Relaxed structures from a DFT study of H2S adsorbed on bare β-Si3N4(10-10)

They can include metastable forms and reference structures, such as a clean host or a free molecule. Learned potentials proposed many of the starting structures, and made any amorphous part.

A slab (H14N48SSi36), relaxed in r2SCAN+rVV10 with the first 48 atoms held:
99
Lattice="11.5584 0 0 -1.5723 11.451 0 0 0 23" pbc="T T F"
H 10.957 0.417 5
H 8.768 2.325 5
H 6.58 4.234 5
H 4.391 6.143 5
H 2.203 8.051 5
H 0.014 9.96 5
H 4.838 0.961 6.159
H 2.649 2.869 6.159
H 0.461 4.778 6.159
H 9.831 6.686 6.159
H 7.642 8.595 6.159
H 5.454 10.504 6.159
Si 10.872 0.317 6.477
Si 8.683 2.225 6.477
Si 6.495 4.134 6.477
Si 4.306 6.042 6.477
Si 2.118 7.951 6.477
Si -0.071 9.859 6.477
N 5.232 0.477 6.955
N 9.247 0.663 6.975
N 3.044 2.386 6.955
N 7.058 2.571 6.975
N 0.855 4.294 6.955
N 4.87 4.48 6.975
N 10.225 6.203 6.955
N 2.681 6.388 6.975
N 8.037 8.111 6.955
N 0.493 8.297 6.975
N 5.848 10.02 6.955
N 9.863 10.205 6.975
N 0.355 1.511 7.179
N 9.725 3.42 7.179
N 7.536 5.328 7.179
N 5.348 7.237 7.179
N 3.159 9.145 7.179
N 0.971 11.054 7.179
Si 1.998 1.187 7.629
Si -0.191 3.095 7.629
Si 9.18 5.003 7.629
Si 6.991 6.912 7.629
Si 4.803 8.82 7.629
Si 2.614 10.729 7.629
Si 6.138 1.516 7.997
Si 3.95 3.425 7.997
Si 1.761 5.333 7.997
Si -0.427 7.242 7.997
Si 8.943 9.15 7.997
Si 6.754 11.059 7.997
N 7.28 0.61 8.904
N 5.068 2.521 8.906
N 2.895 4.421 8.904
N 0.685 6.332 8.906
N 10.077 8.236 8.903
N 7.87 10.15 8.905
N 2.794 10.908 9.344
N -0.038 3.243 9.362
N 7.143 7.062 9.362
N 1.969 1.131 9.47
N 9.155 4.955 9.472
N 4.775 8.767 9.47
Si 3.468 0.534 10.396
Si 1.201 2.535 10.4
Si 10.652 4.381 10.399
Si 8.383 6.358 10.4
Si 6.269 8.197 10.399
Si 3.981 10.167 10.396
Si 7.38 0.75 10.649
Si 3.004 4.578 10.649
Si 10.208 8.39 10.648
Si 5.21 2.638 10.653
Si 0.836 6.48 10.653
Si 8.026 10.275 10.651
Si 8.081 3.728 10.825
Si 3.699 7.562 10.806
Si -0.653 11.361 10.795
N 6.972 2.47 10.875
N 2.598 6.295 10.868
N 9.786 10.108 10.868
N 9.099 0.487 11.012
N 4.721 4.305 11.013
N 0.35 8.129 11.034
Si 10.165 1.692 11.281
Si 5.782 5.514 11.285
N 3.014 9.006 11.344
N 0.868 10.872 11.338
N 0.222 1.36 11.353
N 4.263 1.541 11.38
N 9.619 3.25 11.356
N 2.071 3.472 11.38
N 7.4 5.186 11.359
N -0.1 5.37 11.38
N 5.235 7.069 11.351
N 9.253 7.297 11.377
N 7.077 9.185 11.383
N 4.868 11.098 11.375
Si 1.38 9.296 11.591
S 1.369 9.137 13.953
H 1.95 10.348 14.094
H 0.126 9.622 14.152

A slab (H14N48SSi36), relaxed in r2SCAN+rVV10 with the first 48 atoms held:
99
Lattice="11.5584 0 0 -1.5723 11.451 0 0 0 23" pbc="T T F"
H 10.957 0.417 5
H 8.768 2.325 5
H 6.58 4.234 5
H 4.391 6.143 5
H 2.203 8.051 5
H 0.014 9.96 5
H 4.838 0.961 6.159
H 2.649 2.869 6.159
H 0.461 4.778 6.159
H 9.831 6.686 6.159
H 7.642 8.595 6.159
H 5.454 10.504 6.159
Si 10.872 0.317 6.477
Si 8.683 2.225 6.477
Si 6.495 4.134 6.477
Si 4.306 6.042 6.477
Si 2.118 7.951 6.477
Si -0.071 9.859 6.477
N 5.232 0.477 6.955
N 9.247 0.663 6.975
N 3.044 2.386 6.955
N 7.058 2.571 6.975
N 0.855 4.294 6.955
N 4.87 4.48 6.975
N 10.225 6.203 6.955
N 2.681 6.388 6.975
N 8.037 8.111 6.955
N 0.493 8.297 6.975
N 5.848 10.02 6.955
N 9.863 10.205 6.975
N 0.355 1.511 7.179
N 9.725 3.42 7.179
N 7.536 5.328 7.179
N 5.348 7.237 7.179
N 3.159 9.145 7.179
N 0.971 11.054 7.179
Si 1.998 1.187 7.629
Si -0.191 3.095 7.629
Si 9.18 5.003 7.629
Si 6.991 6.912 7.629
Si 4.803 8.82 7.629
Si 2.614 10.729 7.629
Si 6.138 1.516 7.997
Si 3.95 3.425 7.997
Si 1.761 5.333 7.997
Si -0.427 7.242 7.997
Si 8.943 9.15 7.997
Si 6.754 11.059 7.997
N 7.279 0.609 8.904
N 5.067 2.521 8.906
N 2.895 4.42 8.904
N 0.685 6.332 8.906
N 10.077 8.235 8.903
N 7.87 10.15 8.905
N 2.795 10.907 9.343
N -0.038 3.243 9.361
N 7.143 7.062 9.361
N 1.969 1.131 9.469
N 9.155 4.954 9.472
N 4.775 8.768 9.469
Si 3.468 0.534 10.395
Si 1.202 2.535 10.4
Si 10.652 4.381 10.398
Si 8.383 6.359 10.4
Si 6.269 8.197 10.399
Si 3.982 10.168 10.396
Si 7.38 0.75 10.649
Si 3.004 4.578 10.649
Si 10.209 8.39 10.648
Si 5.209 2.638 10.653
Si 0.836 6.48 10.653
Si 8.026 10.275 10.651
Si 8.081 3.728 10.825
Si 3.699 7.562 10.805
Si -0.654 11.361 10.793
N 6.972 2.47 10.874
N 2.598 6.295 10.868
N 9.785 10.108 10.867
N 9.099 0.487 11.012
N 4.721 4.305 11.014
N 0.35 8.129 11.035
Si 10.165 1.692 11.28
Si 5.781 5.514 11.284
N 3.015 9.006 11.344
N 0.867 10.871 11.335
N 0.222 1.36 11.352
N 4.262 1.54 11.38
N 9.619 3.25 11.355
N 2.07 3.472 11.38
N 7.4 5.186 11.359
N -0.1 5.37 11.38
N 5.234 7.069 11.35
N 9.253 7.297 11.377
N 7.076 9.185 11.383
N 4.867 11.098 11.376
Si 1.382 9.296 11.591
S 1.389 9.158 13.953
H 2.008 10.354 14.069
H 0.165 9.683 14.158

A slab (H14N48SSi36), relaxed in r2SCAN+rVV10 with the first 48 atoms held:
99
Lattice="11.5584 0 0 -1.5723 11.451 0 0 0 23" pbc="T T F"
H 10.957 0.417 5
H 8.768 2.325 5
H 6.58 4.234 5
H 4.391 6.143 5
H 2.203 8.051 5
H 0.014 9.96 5
H 4.838 0.961 6.159
H 2.649 2.869 6.159
H 0.461 4.778 6.159
H 9.831 6.686 6.159
H 7.642 8.595 6.159
H 5.454 10.504 6.159
Si 10.872 0.317 6.477
Si 8.683 2.225 6.477
Si 6.495 4.134 6.477
Si 4.306 6.042 6.477
Si 2.118 7.951 6.477
Si -0.071 9.859 6.477
N 5.232 0.477 6.955
N 9.247 0.663 6.975
N 3.044 2.386 6.955
N 7.058 2.571 6.975
N 0.855 4.294 6.955
N 4.87 4.48 6.975
N 10.225 6.203 6.955
N 2.681 6.388 6.975
N 8.037 8.111 6.955
N 0.493 8.297 6.975
N 5.848 10.02 6.955
N 9.863 10.205 6.975
N 0.355 1.511 7.179
N 9.725 3.42 7.179
N 7.536 5.328 7.179
N 5.348 7.237 7.179
N 3.159 9.145 7.179
N 0.971 11.054 7.179
Si 1.998 1.187 7.629
Si -0.191 3.095 7.629
Si 9.18 5.003 7.629
Si 6.991 6.912 7.629
Si 4.803 8.82 7.629
Si 2.614 10.729 7.629
Si 6.138 1.516 7.997
Si 3.95 3.425 7.997
Si 1.761 5.333 7.997
Si -0.427 7.242 7.997
Si 8.943 9.15 7.997
Si 6.754 11.059 7.997
N 7.267 0.598 8.898
N 5.066 2.516 8.905
N 2.904 4.428 8.901
N 0.693 6.341 8.904
N 10.078 8.239 8.903
N 7.864 10.143 8.899
N -0.015 3.27 9.348
N 7.147 7.064 9.364
N 2.769 10.882 9.364
N 1.965 1.131 9.476
N 9.151 4.945 9.476
N 4.783 8.776 9.474
Si 3.466 0.566 10.403
Si 1.174 2.537 10.406
Si 10.652 4.352 10.405
Si 8.387 6.354 10.403
Si 6.282 8.204 10.403
Si 4.012 10.182 10.403
Si 7.41 0.762 10.635
Si 5.225 2.646 10.65
Si 3.007 4.572 10.646
Si 0.838 6.46 10.649
Si 10.19 8.399 10.648
Si 8.024 10.304 10.637
Si 8.107 3.732 10.806
Si 3.71 7.552 10.825
Si -0.672 11.388 10.804
N 6.986 2.478 10.865
N 2.601 6.294 10.869
N 9.783 10.119 10.864
N 9.114 0.507 10.987
N 4.727 4.31 11.008
N 0.349 8.128 11.009
Si 5.792 5.515 11.283
Si 1.41 9.336 11.285
N 0.211 1.373 11.364
N 4.279 1.553 11.383
N 9.625 3.243 11.362
N 2.071 3.468 11.372
N 7.407 5.182 11.358
N -0.111 5.367 11.376
N 5.248 7.074 11.36
N 9.252 7.298 11.38
N 3.029 9.009 11.363
N 7.088 9.201 11.381
N 0.861 10.89 11.356
N 4.889 11.121 11.378
Si 10.134 1.663 11.594
H 10.058 0.039 13.889
H 8.553 1.255 13.891
S 9.898 1.38 13.942

A slab (H14N48SSi36), relaxed in r2SCAN+rVV10 with the first 48 atoms held:
99
Lattice="11.5584 0 0 -1.5723 11.451 0 0 0 23" pbc="T T F"
H 10.957 0.417 5
H 8.768 2.325 5
H 6.58 4.234 5
H 4.391 6.143 5
H 2.203 8.051 5
H 0.014 9.96 5
H 4.838 0.961 6.159
H 2.649 2.869 6.159
H 0.461 4.778 6.159
H 9.831 6.686 6.159
H 7.642 8.595 6.159
H 5.454 10.504 6.159
Si 10.872 0.317 6.477
Si 8.683 2.225 6.477
Si 6.495 4.134 6.477
Si 4.306 6.042 6.477
Si 2.118 7.951 6.477
Si -0.071 9.859 6.477
N 5.232 0.477 6.955
N 9.247 0.663 6.975
N 3.044 2.386 6.955
N 7.058 2.571 6.975
N 0.855 4.294 6.955
N 4.87 4.48 6.975
N 10.225 6.203 6.955
N 2.681 6.388 6.975
N 8.037 8.111 6.955
N 0.493 8.297 6.975
N 5.848 10.02 6.955
N 9.863 10.205 6.975
N 0.355 1.511 7.179
N 9.725 3.42 7.179
N 7.536 5.328 7.179
N 5.348 7.237 7.179
N 3.159 9.145 7.179
N 0.971 11.054 7.179
Si 1.998 1.187 7.629
Si -0.191 3.095 7.629
Si 9.18 5.003 7.629
Si 6.991 6.912 7.629
Si 4.803 8.82 7.629
Si 2.614 10.729 7.629
Si 6.138 1.516 7.997
Si 3.95 3.425 7.997
Si 1.761 5.333 7.997
Si -0.427 7.242 7.997
Si 8.943 9.15 7.997
Si 6.754 11.059 7.997
N 7.267 0.598 8.898
N 5.066 2.516 8.905
N 2.904 4.428 8.901
N 0.693 6.341 8.904
N 10.078 8.239 8.903
N 7.864 10.143 8.899
N -0.015 3.27 9.348
N 7.147 7.064 9.364
N 2.768 10.882 9.364
N 1.965 1.131 9.476
N 9.151 4.944 9.476
N 4.783 8.776 9.474
Si 3.466 0.566 10.402
Si 1.174 2.537 10.406
Si 10.652 4.351 10.405
Si 8.387 6.354 10.403
Si 6.282 8.204 10.402
Si 4.012 10.183 10.403
Si 7.41 0.763 10.635
Si 5.225 2.646 10.65
Si 3.008 4.572 10.646
Si 0.838 6.46 10.649
Si 10.19 8.399 10.648
Si 8.024 10.305 10.637
Si 8.107 3.732 10.806
Si 3.711 7.552 10.825
Si -0.672 11.389 10.805
N 6.986 2.478 10.865
N 2.602 6.294 10.869
N 9.783 10.119 10.864
N 9.114 0.507 10.987
N 4.728 4.311 11.008
N 0.349 8.128 11.008
Si 5.792 5.515 11.284
Si 1.41 9.336 11.284
N 0.211 1.374 11.364
N 4.28 1.553 11.383
N 9.625 3.243 11.362
N 2.071 3.468 11.372
N 7.407 5.182 11.358
N -0.111 5.367 11.376
N 5.249 7.074 11.361
N 9.252 7.298 11.38
N 3.029 9.01 11.363
N 7.089 9.201 11.38
N 0.861 10.89 11.356
N 4.889 11.121 11.378
Si 10.134 1.663 11.595
H 10.042 0.033 13.885
H 8.551 1.266 13.89
S 9.897 1.375 13.943

A slab (H14N48SSi36), relaxed in r2SCAN+rVV10 with the first 48 atoms held:
99
Lattice="11.5584 0 0 -1.5723 11.451 0 0 0 23" pbc="T T F"
H 10.957 0.417 5
H 8.768 2.325 5
H 6.58 4.234 5
H 4.391 6.143 5
H 2.203 8.051 5
H 0.014 9.96 5
H 4.838 0.961 6.159
H 2.649 2.869 6.159
H 0.461 4.778 6.159
H 9.831 6.686 6.159
H 7.642 8.595 6.159
H 5.454 10.504 6.159
Si 10.872 0.317 6.477
Si 8.683 2.225 6.477
Si 6.495 4.134 6.477
Si 4.306 6.042 6.477
Si 2.118 7.951 6.477
Si -0.071 9.859 6.477
N 5.232 0.477 6.955
N 9.247 0.663 6.975
N 3.044 2.386 6.955
N 7.058 2.571 6.975
N 0.855 4.294 6.955
N 4.87 4.48 6.975
N 10.225 6.203 6.955
N 2.681 6.388 6.975
N 8.037 8.111 6.955
N 0.493 8.297 6.975
N 5.848 10.02 6.955
N 9.863 10.205 6.975
N 0.355 1.511 7.179
N 9.725 3.42 7.179
N 7.536 5.328 7.179
N 5.348 7.237 7.179
N 3.159 9.145 7.179
N 0.971 11.054 7.179
Si 1.998 1.187 7.629
Si -0.191 3.095 7.629
Si 9.18 5.003 7.629
Si 6.991 6.912 7.629
Si 4.803 8.82 7.629
Si 2.614 10.729 7.629
Si 6.138 1.516 7.997
Si 3.95 3.425 7.997
Si 1.761 5.333 7.997
Si -0.427 7.242 7.997
Si 8.943 9.15 7.997
Si 6.754 11.059 7.997
N 7.273 0.605 8.903
N 5.06 2.509 8.899
N 2.89 4.415 8.897
N 0.689 6.333 8.905
N 10.086 8.245 8.902
N 7.875 10.158 8.903
N 7.166 7.086 9.348
N -0.037 3.248 9.364
N 2.77 10.881 9.364
N 1.978 1.143 9.474
N 9.146 4.949 9.476
N 4.774 8.761 9.476
Si 3.477 0.571 10.402
Si 1.207 2.549 10.403
Si 10.647 4.383 10.402
Si 8.355 6.353 10.406
Si 6.275 8.169 10.405
Si 4.01 10.171 10.403
Si 7.385 0.765 10.648
Si 5.219 2.67 10.637
Si 3.033 4.58 10.635
Si 0.848 6.463 10.65
Si 10.189 8.389 10.646
Si 8.02 10.278 10.649
Si 8.081 3.754 10.807
Si 3.73 7.549 10.805
Si -0.667 11.369 10.825
N 6.978 2.485 10.865
N 2.609 6.296 10.864
N 9.783 10.111 10.869
N 9.103 0.494 11.008
N 4.738 4.324 10.986
N 0.35 8.127 11.009
Si 10.164 1.703 11.284
Si 1.415 9.332 11.284
N 0.224 1.376 11.363
N 4.283 1.568 11.381
N 9.614 3.256 11.356
N 2.084 3.488 11.377
N 7.392 5.19 11.365
N -0.098 5.37 11.383
N 5.248 7.06 11.362
N 9.252 7.285 11.372
N 3.03 8.999 11.358
N 7.071 9.185 11.376
N 0.871 10.891 11.36
N 4.875 11.115 11.38
Si 5.756 5.48 11.595
H 5.583 3.849 13.882
H 4.154 5.153 13.884
S 5.503 5.197 13.942
